Relaxed structures from a DFT study of BCl3 adsorbed on GaN(0001), with OH on three in four of the top Ga atoms and H2O on the rest

They can include metastable forms and reference structures, such as a clean host or a free molecule. Learned potentials proposed many of the starting structures, and made any amorphous part.

A slab (BCl3Ga48H24N48O12), relaxed in r2SCAN+rVV10 with the first 57 atoms held:
136
Lattice="11.0056 0 0 -5.5028 9.5311 0 0 0 33" pbc="T T F"
H 1.828 0.011 5
H -0.904 1.588 5.001
H 1.827 3.166 5.001
H 7.331 3.188 5
H 4.599 4.765 5.001
H 7.33 6.343 5
H 1.828 6.365 5.001
H -0.904 7.942 5.001
H 1.827 9.52 5.001
N 7.339 0.003 6.021
N 4.586 1.588 5.954
N 10.085 1.588 6.021
N 1.836 3.18 6.021
N 7.339 3.174 6.02
N -0.917 4.766 5.954
N 4.582 4.765 6.021
N -3.667 6.357 6.02
N 1.836 6.351 6.021
N -0.921 7.942 6.021
N 4.586 7.942 5.954
N -3.667 9.528 6.02
Ga 3.708 0.068 6.604
Ga 0.917 1.588 6.64
Ga 6.341 1.589 6.604
Ga 3.708 3.109 6.604
Ga -1.795 3.245 6.604
Ga 0.839 4.766 6.604
Ga 6.42 4.765 6.64
Ga -1.795 6.286 6.604
Ga 3.708 6.422 6.604
Ga 0.917 7.942 6.64
Ga 6.342 7.943 6.604
Ga 3.708 9.463 6.603
N 3.668 0 8.56
N 9.171 0 8.56
N 0.917 1.589 8.56
N 6.42 1.589 8.56
N -1.834 3.177 8.56
N 3.668 3.177 8.56
N 0.917 4.766 8.56
N 6.42 4.766 8.56
N -1.834 6.354 8.56
N 3.668 6.354 8.56
N -4.586 7.943 8.56
N 0.917 7.943 8.56
Ga 1.834 0 9.198
Ga 7.337 0 9.198
Ga -0.917 1.589 9.198
Ga 4.586 1.589 9.198
Ga 1.834 3.177 9.198
Ga 7.337 3.177 9.198
Ga -0.917 4.766 9.198
Ga 4.586 4.766 9.198
Ga -3.668 6.354 9.198
Ga 1.834 6.354 9.198
Ga -0.917 7.943 9.198
Ga 4.586 7.943 9.198
N -0.91 1.594 11.124
N 1.831 3.183 11.144
N 7.329 3.163 11.142
N -0.918 4.772 11.149
N 4.589 4.767 11.138
N 7.338 6.342 11.133
N 1.828 6.357 11.148
N 4.588 7.95 11.128
N -3.66 9.529 11.131
N 1.822 9.528 11.149
N 4.585 1.591 11.155
N -0.91 7.945 11.151
Ga 3.67 0 11.805
Ga 9.17 0.012 11.765
Ga 0.92 1.58 11.776
Ga 6.412 1.58 11.825
Ga 3.667 3.182 11.786
Ga 9.168 3.173 11.772
Ga 0.914 4.77 11.799
Ga 6.425 4.756 11.787
Ga -1.84 6.362 11.792
Ga 3.671 6.365 11.765
Ga -4.58 7.938 11.766
Ga 0.918 7.942 11.826
N 9.185 0.021 13.686
N 0.932 1.575 13.697
N 3.655 3.205 13.74
N 9.167 3.172 13.701
N 6.424 4.743 13.725
N -1.849 6.363 13.744
N 3.685 6.379 13.699
N -4.574 7.931 13.691
N 6.405 1.572 13.799
N 0.907 4.772 13.777
N 0.926 7.934 13.785
N -1.831 9.528 13.752
Ga 1.817 3.162 14.323
Ga -0.945 4.764 14.307
Ga 4.594 4.785 14.3
Ga 4.606 7.969 14.281
Ga -0.899 1.594 14.358
Ga 4.557 1.598 14.414
Ga 7.348 3.165 14.379
Ga 1.871 6.36 14.413
Ga 7.321 6.35 14.384
Ga -0.916 7.944 14.4
Ga -3.666 9.516 14.376
Ga 1.876 9.523 14.415
O -0.613 1.728 16.154
O 4.188 1.869 16.186
O 1.811 2.9 16.231
O 7.695 3.218 16.201
O -1.205 4.589 16.183
O 4.661 5.048 16.2
O 6.952 6.141 16.169
O 2.358 6.151 16.159
O -1.036 7.855 16.2
O 4.677 8.229 16.185
O -4.02 9.444 16.167
O 2.382 9.44 16.168
H 2.675 2.406 16.44
H -2.1 4.115 16.383
H 3.803 5.545 16.425
H 5.502 5.599 16.388
H 3.833 8.742 16.409
H 5.514 8.779 16.372
H 1.007 2.35 16.458
H 9.577 1.902 16.639
H 4.56 1.246 16.833
H 6.945 3.465 16.753
H -3.634 6.732 16.815
H -3.353 9.055 16.755
H 1.688 9.379 16.846
H -0.901 5.211 16.89
H 1.685 6.214 16.856
B -0.92 7.892 17.544
Cl 0.017 9.409 18.24
Cl 0.035 6.349 18.265
Cl -2.598 7.863 18.45

A slab (BCl3Ga48H24N48O12), relaxed in r2SCAN+rVV10 with the first 57 atoms held:
136
Lattice="11.0056 0 0 -5.5028 9.5311 0 0 0 33" pbc="T T F"
H 1.828 0.011 5
H -0.904 1.588 5.001
H 1.827 3.166 5.001
H 7.331 3.188 5
H 4.599 4.765 5.001
H 7.33 6.343 5
H 1.828 6.365 5.001
H -0.904 7.942 5.001
H 1.827 9.52 5.001
N 7.339 0.003 6.021
N 4.586 1.588 5.954
N 10.085 1.588 6.021
N 1.836 3.18 6.021
N 7.339 3.174 6.02
N -0.917 4.766 5.954
N 4.582 4.765 6.021
N -3.667 6.357 6.02
N 1.836 6.351 6.021
N -0.921 7.942 6.021
N 4.586 7.942 5.954
N -3.667 9.528 6.02
Ga 3.708 0.068 6.604
Ga 0.917 1.588 6.64
Ga 6.341 1.589 6.604
Ga 3.708 3.109 6.604
Ga -1.795 3.245 6.604
Ga 0.839 4.766 6.604
Ga 6.42 4.765 6.64
Ga -1.795 6.286 6.604
Ga 3.708 6.422 6.604
Ga 0.917 7.942 6.64
Ga 6.342 7.943 6.604
Ga 3.708 9.463 6.603
N 3.668 0 8.56
N 9.171 0 8.56
N 0.917 1.589 8.56
N 6.42 1.589 8.56
N -1.834 3.177 8.56
N 3.668 3.177 8.56
N 0.917 4.766 8.56
N 6.42 4.766 8.56
N -1.834 6.354 8.56
N 3.668 6.354 8.56
N -4.586 7.943 8.56
N 0.917 7.943 8.56
Ga 1.834 0 9.198
Ga 7.337 0 9.198
Ga -0.917 1.589 9.198
Ga 4.586 1.589 9.198
Ga 1.834 3.177 9.198
Ga 7.337 3.177 9.198
Ga -0.917 4.766 9.198
Ga 4.586 4.766 9.198
Ga -3.668 6.354 9.198
Ga 1.834 6.354 9.198
Ga -0.917 7.943 9.198
Ga 4.586 7.943 9.198
N 4.597 1.596 11.146
N 10.087 1.587 11.135
N 1.835 3.17 11.131
N 7.334 3.166 11.145
N -0.919 4.767 11.138
N 4.582 4.782 11.135
N 7.341 6.343 11.134
N 1.833 6.366 11.146
N -0.914 7.939 11.141
N 4.582 7.952 11.146
N -3.668 9.526 11.13
N 7.333 0.002 11.162
Ga 3.674 0.004 11.77
Ga 9.172 0.008 11.813
Ga 0.913 1.579 11.768
Ga 6.421 1.588 11.833
Ga -1.832 3.176 11.787
Ga 3.674 3.189 11.774
Ga 0.918 4.763 11.76
Ga 6.415 4.756 11.779
Ga -1.833 6.353 11.794
Ga 3.669 6.37 11.802
Ga 0.909 7.949 11.811
Ga 6.42 7.931 11.767
N 3.672 0.008 13.695
N 0.924 1.571 13.702
N -1.823 3.173 13.719
N 3.669 3.206 13.707
N 0.925 4.756 13.697
N 6.408 4.751 13.701
N -4.574 7.922 13.702
N 9.175 0.02 13.765
N 6.414 1.588 13.823
N -1.836 6.346 13.75
N 3.66 6.389 13.762
N 0.897 7.944 13.771
Ga 1.839 3.168 14.277
Ga 7.328 6.333 14.316
Ga 1.824 6.35 14.317
Ga -3.655 9.52 14.286
Ga -0.903 1.601 14.407
Ga 4.553 1.603 14.387
Ga 7.354 3.192 14.393
Ga -0.914 4.749 14.358
Ga 4.588 4.778 14.386
Ga -0.942 7.958 14.402
Ga 4.605 7.97 14.405
Ga 1.841 9.523 14.432
O 4.056 1.786 16.134
O -0.506 1.896 16.177
O 1.877 2.952 16.183
O 7.673 3.559 16.165
O -0.604 4.91 16.177
O 4.794 4.941 16.191
O 1.621 5.996 16.19
O 7.177 6.053 16.226
O 5.096 8.057 16.17
O -1.322 8.207 16.171
O 2.044 9.244 16.207
O -3.646 9.286 16.19
H 0.706 5.454 16.32
H 1.053 2.429 16.42
H 2.756 2.416 16.367
H 7.465 5.067 16.359
H 6.2 5.973 16.421
H -4.479 8.741 16.396
H -2.778 8.809 16.422
H -0.827 4.085 16.634
H 3.973 5.063 16.679
H 4.645 1.46 16.834
H 7.21 3.011 16.821
H 4.449 8.388 16.816
H 9.995 1.412 16.852
H 1.6 6.731 16.858
H -0.755 7.851 16.868
B 1.907 9.439 17.543
Cl 6.382 1.418 18.095
Cl 9.092 0.098 18.434
Cl 1.051 7.922 18.402

A slab (BCl3Ga48H24N48O12), relaxed in r2SCAN+rVV10 with the first 57 atoms held:
136
Lattice="11.0056 0 0 -5.5028 9.5311 0 0 0 33" pbc="T T F"
H 1.828 0.011 5
H -0.904 1.588 5.001
H 1.827 3.166 5.001
H 7.331 3.188 5
H 4.599 4.765 5.001
H 7.33 6.343 5
H 1.828 6.365 5.001
H -0.904 7.942 5.001
H 1.827 9.52 5.001
N 7.339 0.003 6.021
N 4.586 1.588 5.954
N 10.085 1.588 6.021
N 1.836 3.18 6.021
N 7.339 3.174 6.02
N -0.917 4.766 5.954
N 4.582 4.765 6.021
N -3.667 6.357 6.02
N 1.836 6.351 6.021
N -0.921 7.942 6.021
N 4.586 7.942 5.954
N -3.667 9.528 6.02
Ga 3.708 0.068 6.604
Ga 0.917 1.588 6.64
Ga 6.341 1.589 6.604
Ga 3.708 3.109 6.604
Ga -1.795 3.245 6.604
Ga 0.839 4.766 6.604
Ga 6.42 4.765 6.64
Ga -1.795 6.286 6.604
Ga 3.708 6.422 6.604
Ga 0.917 7.942 6.64
Ga 6.342 7.943 6.604
Ga 3.708 9.463 6.603
N 3.668 0 8.56
N 9.171 0 8.56
N 0.917 1.589 8.56
N 6.42 1.589 8.56
N -1.834 3.177 8.56
N 3.668 3.177 8.56
N 0.917 4.766 8.56
N 6.42 4.766 8.56
N -1.834 6.354 8.56
N 3.668 6.354 8.56
N -4.586 7.943 8.56
N 0.917 7.943 8.56
Ga 1.834 0 9.198
Ga 7.337 0 9.198
Ga -0.917 1.589 9.198
Ga 4.586 1.589 9.198
Ga 1.834 3.177 9.198
Ga 7.337 3.177 9.198
Ga -0.917 4.766 9.198
Ga 4.586 4.766 9.198
Ga -3.668 6.354 9.198
Ga 1.834 6.354 9.198
Ga -0.917 7.943 9.198
Ga 4.586 7.943 9.198
N -0.917 1.59 11.139
N 4.588 1.594 11.144
N 1.836 3.169 11.138
N 7.338 3.171 11.137
N -0.916 4.767 11.138
N 4.58 4.776 11.138
N -3.664 6.345 11.131
N 1.829 6.36 11.149
N -0.91 7.942 11.143
N 4.582 7.95 11.146
N -3.667 9.528 11.131
N 1.829 9.529 11.158
Ga 3.671 0.001 11.784
Ga 9.17 0.011 11.798
Ga 0.917 1.578 11.781
Ga 6.416 1.593 11.805
Ga -1.832 3.182 11.792
Ga 3.672 3.183 11.786
Ga 0.916 4.759 11.78
Ga 6.417 4.757 11.773
Ga -1.829 6.353 11.789
Ga 3.663 6.365 11.794
Ga -4.579 7.935 11.763
Ga 0.912 7.942 11.821
N 3.67 0.004 13.712
N 0.925 1.566 13.713
N -1.829 3.182 13.727
N 3.672 3.199 13.736
N 0.922 4.744 13.719
N 6.413 4.753 13.694
N -1.834 6.348 13.735
N -4.572 7.921 13.699
N 9.175 0.017 13.759
N 6.409 1.597 13.764
N 3.662 6.383 13.751
N 0.907 7.937 13.785
Ga 1.837 3.16 14.305
Ga 7.338 6.332 14.305
Ga 4.608 7.957 14.324
Ga 7.332 0.006 14.387
Ga -0.901 1.611 14.397
Ga 4.566 1.592 14.383
Ga 7.349 3.182 14.377
Ga -0.912 4.759 14.39
Ga 4.594 4.783 14.366
Ga 1.829 6.331 14.382
Ga -0.947 7.95 14.409
Ga -3.655 9.518 14.353
O 4.239 1.69 16.196
O -0.54 1.871 16.177
O 1.946 2.846 16.213
O 7.586 3.463 16.188
O 4.839 4.947 16.178
O -0.742 5.037 16.195
O 7.174 6.028 16.222
O 1.879 6.054 16.203
O -1.271 8.147 16.199
O 5.034 8.1 16.164
O -3.822 9.301 16.193
H 2.803 2.303 16.382
H 7.525 5.081 16.359
H 6.191 5.836 16.376
H 5.96 8.611 16.356
H 1.136 2.334 16.479
H 1.029 5.653 16.482
H -3.032 8.802 16.486
Cl 7.393 0.176 16.575
H 4.398 0.835 16.623
H 6.867 3.092 16.715
H -0.957 4.231 16.682
H 4.024 5.078 16.676
H -1.049 7.353 16.703
H 9.731 1.657 16.763
H 4.447 7.862 16.927
H 2.634 6.697 17.25
O 3.304 7.157 17.903
B 2.748 7.744 18.966
Cl 1.077 7.418 19.427
Cl 3.711 8.849 19.939

A slab (BCl3Ga48H24N48O12), relaxed in r2SCAN+rVV10 with the first 57 atoms held:
136
Lattice="11.0056 0 0 -5.5028 9.5311 0 0 0 33" pbc="T T F"
H 1.828 0.011 5
H -0.904 1.588 5.001
H 1.827 3.166 5.001
H 7.331 3.188 5
H 4.599 4.765 5.001
H 7.33 6.343 5
H 1.828 6.365 5.001
H -0.904 7.942 5.001
H 1.827 9.52 5.001
N 7.339 0.003 6.021
N 4.586 1.588 5.954
N 10.085 1.588 6.021
N 1.836 3.18 6.021
N 7.339 3.174 6.02
N -0.917 4.766 5.954
N 4.582 4.765 6.021
N -3.667 6.357 6.02
N 1.836 6.351 6.021
N -0.921 7.942 6.021
N 4.586 7.942 5.954
N -3.667 9.528 6.02
Ga 3.708 0.068 6.604
Ga 0.917 1.588 6.64
Ga 6.341 1.589 6.604
Ga 3.708 3.109 6.604
Ga -1.795 3.245 6.604
Ga 0.839 4.766 6.604
Ga 6.42 4.765 6.64
Ga -1.795 6.286 6.604
Ga 3.708 6.422 6.604
Ga 0.917 7.942 6.64
Ga 6.342 7.943 6.604
Ga 3.708 9.463 6.603
N 3.668 0 8.56
N 9.171 0 8.56
N 0.917 1.589 8.56
N 6.42 1.589 8.56
N -1.834 3.177 8.56
N 3.668 3.177 8.56
N 0.917 4.766 8.56
N 6.42 4.766 8.56
N -1.834 6.354 8.56
N 3.668 6.354 8.56
N -4.586 7.943 8.56
N 0.917 7.943 8.56
Ga 1.834 0 9.198
Ga 7.337 0 9.198
Ga -0.917 1.589 9.198
Ga 4.586 1.589 9.198
Ga 1.834 3.177 9.198
Ga 7.337 3.177 9.198
Ga -0.917 4.766 9.198
Ga 4.586 4.766 9.198
Ga -3.668 6.354 9.198
Ga 1.834 6.354 9.198
Ga -0.917 7.943 9.198
Ga 4.586 7.943 9.198
N -0.913 1.593 11.138
N 1.833 3.175 11.143
N 7.34 3.166 11.14
N -0.915 4.766 11.136
N 4.584 4.772 11.136
N 7.334 6.341 11.125
N 1.828 6.36 11.145
N -0.911 7.944 11.147
N 4.584 7.956 11.134
N -3.661 9.527 11.138
N 4.588 1.594 11.152
N 1.825 9.527 11.159
Ga 3.677 0.002 11.793
Ga 9.171 0.011 11.791
Ga 0.918 1.579 11.778
Ga 6.417 1.591 11.815
Ga -1.83 3.182 11.794
Ga 3.67 3.185 11.784
Ga 0.913 4.768 11.79
Ga 6.423 4.753 11.776
Ga -1.84 6.349 11.78
Ga 3.668 6.371 11.775
Ga 0.914 7.938 11.824
Ga 6.422 7.928 11.765
N 3.678 0.006 13.749
N 9.172 0.026 13.736
N 0.934 1.567 13.721
N -1.825 3.183 13.73
N 3.668 3.206 13.739
N 6.417 4.736 13.701
N 0.916 4.761 13.737
N -1.852 6.343 13.704
N 3.678 6.39 13.707
N 6.429 7.919 13.692
N 6.407 1.589 13.781
N 0.908 7.929 13.797
Ga 1.829 3.177 14.311
Ga 4.599 4.797 14.297
Ga -3.666 9.501 14.297
Ga 7.343 -0.001 14.379
Ga -0.902 1.609 14.39
Ga 4.571 1.607 14.411
Ga 7.355 3.178 14.401
Ga -0.925 4.771 14.388
Ga 1.859 6.334 14.402
Ga 7.326 6.329 14.367
Ga -0.95 7.92 14.38
Ga 4.603 7.97 14.354
O -0.509 1.808 16.173
O 4.217 1.869 16.194
O 1.906 2.928 16.216
O 7.621 3.39 16.206
O -0.803 5.102 16.189
O 4.642 5.093 16.2
O 2.257 6.133 16.178
O 7.033 6.2 16.183
O -1.331 7.839 16.194
O 4.922 8.134 16.165
O -3.781 9.209 16.213
H 2.785 2.425 16.408
H 3.778 5.562 16.431
H 5.454 5.672 16.383
H -4.712 8.771 16.367
H 1.086 2.428 16.483
H 7.421 5.353 16.469
H -1.252 6.895 16.455
H -3.083 8.557 16.457
Cl 7.483 0.081 16.579
H 4.181 8.537 16.638
H 9.71 1.932 16.717
H -1.294 4.452 16.706
H 1.509 5.861 16.725
H 6.985 2.913 16.752
H 4.506 1.237 16.876
H -1.004 8.718 17.396
O -0.846 9.425 18.107
B 0.004 9.061 19.065
Cl 0.53 7.378 19.239
Cl 6.111 0.728 20.2

A slab (Ga48H24N48O12), relaxed in r2SCAN+rVV10 with the first 57 atoms held:
132
Lattice="11.0056 0 0 -5.5028 9.5311 0 0 0 29" pbc="T T F"
H 1.828 0.011 5
H -0.904 1.588 5.001
H 1.827 3.166 5.001
H 7.331 3.188 5
H 4.599 4.765 5.001
H 7.33 6.343 5
H 1.828 6.365 5.001
H -0.904 7.942 5.001
H 1.827 9.52 5.001
N 7.339 0.003 6.021
N 4.586 1.588 5.954
N 10.085 1.588 6.021
N 1.836 3.18 6.021
N 7.339 3.174 6.02
N -0.917 4.766 5.954
N 4.582 4.765 6.021
N -3.667 6.357 6.02
N 1.836 6.351 6.021
N -0.921 7.942 6.021
N 4.586 7.942 5.954
N -3.667 9.528 6.02
Ga 3.708 0.068 6.604
Ga 0.917 1.588 6.64
Ga 6.341 1.589 6.604
Ga 3.708 3.109 6.604
Ga -1.795 3.245 6.604
Ga 0.839 4.766 6.604
Ga 6.42 4.765 6.64
Ga -1.795 6.286 6.604
Ga 3.708 6.422 6.604
Ga 0.917 7.942 6.64
Ga 6.342 7.943 6.604
Ga 3.708 9.463 6.603
N 3.668 0 8.56
N 9.171 0 8.56
N 0.917 1.589 8.56
N 6.42 1.589 8.56
N -1.834 3.177 8.56
N 3.668 3.177 8.56
N 0.917 4.766 8.56
N 6.42 4.766 8.56
N -1.834 6.354 8.56
N 3.668 6.354 8.56
N -4.586 7.943 8.56
N 0.917 7.943 8.56
Ga 1.834 0 9.198
Ga 7.337 0 9.198
Ga -0.917 1.589 9.198
Ga 4.586 1.589 9.198
Ga 1.834 3.177 9.198
Ga 7.337 3.177 9.198
Ga -0.917 4.766 9.198
Ga 4.586 4.766 9.198
Ga -3.668 6.354 9.198
Ga 1.834 6.354 9.198
Ga -0.917 7.943 9.198
Ga 4.586 7.943 9.198
N -0.911 1.599 11.132
N 1.835 3.174 11.144
N 7.338 3.167 11.147
N -0.919 4.777 11.143
N 4.591 4.769 11.147
N 7.334 6.343 11.137
N 1.831 6.352 11.141
N -0.914 7.939 11.142
N 4.579 7.954 11.133
N -3.663 9.526 11.128
N 1.822 9.527 11.148
N 4.589 1.594 11.151
Ga 9.165 0.021 11.77
Ga 0.922 1.573 11.777
Ga 6.418 1.584 11.82
Ga -1.827 3.188 11.793
Ga 3.67 3.18 11.786
Ga 0.91 4.764 11.79
Ga 6.43 4.753 11.797
Ga -1.842 6.359 11.806
Ga 3.666 6.367 11.77
Ga 0.914 7.933 11.808
Ga 6.42 7.939 11.762
Ga -1.83 9.529 11.786
N 3.675 -0.001 13.716
N 9.17 0.04 13.706
N 0.938 1.559 13.709
N -1.815 3.195 13.724
N 6.427 4.733 13.743
N 0.916 4.751 13.738
N 3.679 6.385 13.718
N 6.409 7.937 13.689
N 6.414 1.572 13.789
N 3.668 3.199 13.753
N -1.865 6.364 13.754
N 0.917 7.912 13.754
Ga 1.822 3.16 14.303
Ga 4.597 4.788 14.299
Ga 4.594 7.984 14.275
Ga -0.894 1.617 14.36
Ga 4.567 1.584 14.389
Ga 7.374 3.157 14.412
Ga -0.922 4.782 14.408
Ga 1.847 6.329 14.391
Ga 7.305 6.348 14.383
Ga -0.928 7.945 14.391
Ga -3.653 9.5 14.366
Ga 1.844 9.505 14.379
O -0.589 1.679 16.177
O 4.255 1.701 16.205
O 1.853 2.845 16.223
O 7.757 3.153 16.197
O -0.713 5.04 16.207
O 4.639 5.05 16.212
O 2.172 6.086 16.189
O 6.866 6.322 16.182
O -0.944 8.172 16.22
O 4.455 8.242 16.209
O -3.767 9.238 16.186
O 2.156 9.265 16.195
H 3.5 8.663 16.348
H 1.017 2.336 16.442
H 2.679 2.304 16.425
H 5.468 5.636 16.386
H 3.78 5.506 16.452
H -4.097 7.237 16.505
H 5.116 8.9 16.506
H -2.88 9.024 16.517
H 4.45 0.859 16.639
H 9.643 2.08 16.603
H 1.43 5.624 16.607
H -0.897 7.298 16.637
H 1.457 8.736 16.603
H -1.483 4.693 16.68
H 6.997 3.013 16.772

A slab (Ga48H24N48O12), relaxed in r2SCAN+rVV10 with the first 57 atoms held:
132
Lattice="11.0056 0 0 -5.5028 9.5311 0 0 0 29" pbc="T T F"
H 1.828 0.011 5
H -0.904 1.588 5.001
H 1.827 3.166 5.001
H 7.331 3.188 5
H 4.599 4.765 5.001
H 7.33 6.343 5
H 1.828 6.365 5.001
H -0.904 7.942 5.001
H 1.827 9.52 5.001
N 7.339 0.003 6.021
N 4.586 1.588 5.954
N 10.085 1.588 6.021
N 1.836 3.18 6.021
N 7.339 3.174 6.02
N -0.917 4.766 5.954
N 4.582 4.765 6.021
N -3.667 6.357 6.02
N 1.836 6.351 6.021
N -0.921 7.942 6.021
N 4.586 7.942 5.954
N -3.667 9.528 6.02
Ga 3.708 0.068 6.604
Ga 0.917 1.588 6.64
Ga 6.341 1.589 6.604
Ga 3.708 3.109 6.604
Ga -1.795 3.245 6.604
Ga 0.839 4.766 6.604
Ga 6.42 4.765 6.64
Ga -1.795 6.286 6.604
Ga 3.708 6.422 6.604
Ga 0.917 7.942 6.64
Ga 6.342 7.943 6.604
Ga 3.708 9.463 6.603
N 3.668 0 8.56
N 9.171 0 8.56
N 0.917 1.589 8.56
N 6.42 1.589 8.56
N -1.834 3.177 8.56
N 3.668 3.177 8.56
N 0.917 4.766 8.56
N 6.42 4.766 8.56
N -1.834 6.354 8.56
N 3.668 6.354 8.56
N -4.586 7.943 8.56
N 0.917 7.943 8.56
Ga 1.834 0 9.198
Ga 7.337 0 9.198
Ga -0.917 1.589 9.198
Ga 4.586 1.589 9.198
Ga 1.834 3.177 9.198
Ga 7.337 3.177 9.198
Ga -0.917 4.766 9.198
Ga 4.586 4.766 9.198
Ga -3.668 6.354 9.198
Ga 1.834 6.354 9.198
Ga -0.917 7.943 9.198
Ga 4.586 7.943 9.198
N -0.915 1.596 11.136
N 4.591 1.596 11.15
N 1.836 3.174 11.145
N 7.339 3.164 11.142
N -0.915 4.77 11.139
N 4.585 4.773 11.141
N 7.336 6.339 11.129
N 1.828 6.361 11.145
N -0.912 7.941 11.143
N 4.583 7.957 11.134
N -3.667 9.525 11.134
N 1.825 9.526 11.153
Ga 3.675 0 11.775
Ga 9.167 0.014 11.793
Ga 0.915 1.579 11.771
Ga 6.422 1.584 11.821
Ga -1.829 3.186 11.794
Ga 3.673 3.183 11.784
Ga 0.914 4.769 11.787
Ga 6.425 4.751 11.781
Ga -1.84 6.353 11.791
Ga 3.666 6.375 11.776
Ga 0.912 7.941 11.826
Ga 6.419 7.925 11.765
N 3.669 0.006 13.713
N 9.17 0.035 13.728
N 0.931 1.567 13.714
N -1.822 3.194 13.73
N 6.417 4.731 13.713
N 0.922 4.757 13.736
N -1.854 6.349 13.724
N 3.677 6.396 13.713
N 6.426 7.914 13.695
N 6.411 1.577 13.786
N 3.672 3.204 13.751
N 0.9 7.925 13.788
Ga 1.829 3.17 14.299
Ga 4.596 4.804 14.29
Ga -3.666 9.501 14.274
Ga -0.907 1.61 14.378
Ga 4.57 1.591 14.387
Ga 7.357 3.163 14.396
Ga -0.918 4.778 14.396
Ga 1.852 6.34 14.389
Ga 7.323 6.328 14.376
Ga -0.954 7.936 14.385
Ga 4.6 7.987 14.359
Ga 1.843 9.515 14.428
O 4.206 1.687 16.197
O -0.534 1.809 16.172
O 1.879 2.893 16.218
O 7.626 3.299 16.213
O -0.734 5.094 16.196
O 4.59 5.102 16.207
O 2.153 6.166 16.2
O 7.016 6.185 16.194
O -1.293 8.094 16.198
O 4.884 8.173 16.172
O -3.742 9.235 16.199
O 2.058 9.529 16.241
H 2.704 2.338 16.417
H 3.734 5.581 16.427
H 5.401 5.672 16.401
H -2.962 8.654 16.427
H -4.634 8.768 16.383
H 1.025 2.419 16.452
H 7.395 5.336 16.482
H 4.375 0.842 16.637
H 1.413 5.698 16.615
H -1.193 7.214 16.598
H 4.161 8.694 16.553
H 9.674 2.024 16.672
H 7.033 2.732 16.72
H -1.272 4.488 16.717
H 1.614 8.784 16.663
